Relaxed crystal structures

Sb2Te3 (C2/m), relaxed in rev-vdW-DF2:
{"group": "C2/m", "cell": {"a": 15.403, "b": 4.282, "c": 9.896, "beta": 95.08}, "sites": [["Sb", "4i", 0.0198, 0, 0.2856], ["Sb", "4i", 0.2318, 0, 0.691], ["Te", "4i", 0.1719, 0, 0.1334], ["Te", "4i", 0.3652, 0, 0.5044], ["Te", "4i", 0.426, 0, 0.1303]]}

Sb2Te5 (P-3m1), relaxed in rev-vdW-DF2:
{"group": "P-3m1", "cell": {"a": 4.17, "c": 14.766}, "sites": [["Te", "1a", 0, 0, 0], ["Sb", "2d", "1/3", "2/3", 0.1391], ["Te", "2d", "2/3", "1/3", 0.2654], ["Te", "2d", "1/3", "2/3", 0.4319]]}

SbTe (P-3m1), relaxed in rev-vdW-DF2:
{"group": "P-3m1", "cell": {"a": 3.995, "c": 9.389}, "sites": [["Sb", "2d", "1/3", "2/3", 0.1177], ["Te", "2c", 0, 0, 0.3296]]}

SbTe (R-3m), relaxed in rev-vdW-DF2:
{"group": "R-3m", "cell": {"a": 4.314, "c": 75.602}, "sites": [["Sb", "6c", 0, 0, 0.677], ["Te", "6c", 0, 0, 0.0434], ["Sb", "6c", 0, 0, 0.3995], ["Te", "6c", 0, 0, 0.759], ["Sb", "6c", 0, 0, 0.1186], ["Te", "6c", 0, 0, 0.4745]]}

Sb2Te (P21/m), relaxed in rev-vdW-DF2:
{"group": "P2_1/m", "cell": {"a": 4.37, "b": 4.307, "c": 10.47, "beta": 96.04}, "sites": [["Sb", "2e", 0.7313, 0.25, 0.0159], ["Sb", "2e", 0.7671, 0.25, 0.2956], ["Te", "2e", 0.7678, 0.25, 0.6524]]}

Sb8Te9 (P-3m1), relaxed in rev-vdW-DF2:
{"group": "P-3m1", "cell": {"a": 4.314, "c": 34.571}, "sites": [["Sb", "2d", "1/3", "2/3", 0.0226], ["Te", "2c", 0, 0, 0.0949], ["Sb", "2d", "2/3", "1/3", 0.1449], ["Te", "2d", "1/3", "2/3", 0.2021], ["Sb", "2c", 0, 0, 0.2598], ["Te", "2d", "2/3", "1/3", 0.3092], ["Te", "2d", "1/3", "2/3", 0.3928], ["Sb", "2d", "2/3", "1/3", 0.4425], ["Te", "1b", 0, 0, 0.5]]}

Sb2Te (C2/m), relaxed in rev-vdW-DF2:
{"group": "C2/m", "cell": {"a": 20.411, "b": 4.273, "c": 4.428, "beta": 94.01}, "sites": [["Sb", "4i", 0.7565, 0, 0.7296], ["Sb", "4i", 0.8989, 0, 0.7561], ["Te", "4i", 0.4223, 0, 0.2284]]}

Sb4Te (P21/m), relaxed in rev-vdW-DF2:
{"group": "P2_1/m", "cell": {"a": 4.355, "b": 4.343, "c": 16.524, "beta": 91.05}, "sites": [["Sb", "2e", 0.7348, 0.25, 0.0103], ["Sb", "2e", 0.7298, 0.25, 0.1867], ["Sb", "2e", 0.7411, 0.25, 0.4014], ["Sb", "2e", 0.7553, 0.25, 0.5808], ["Te", "2e", 0.7717, 0.25, 0.7876]]}
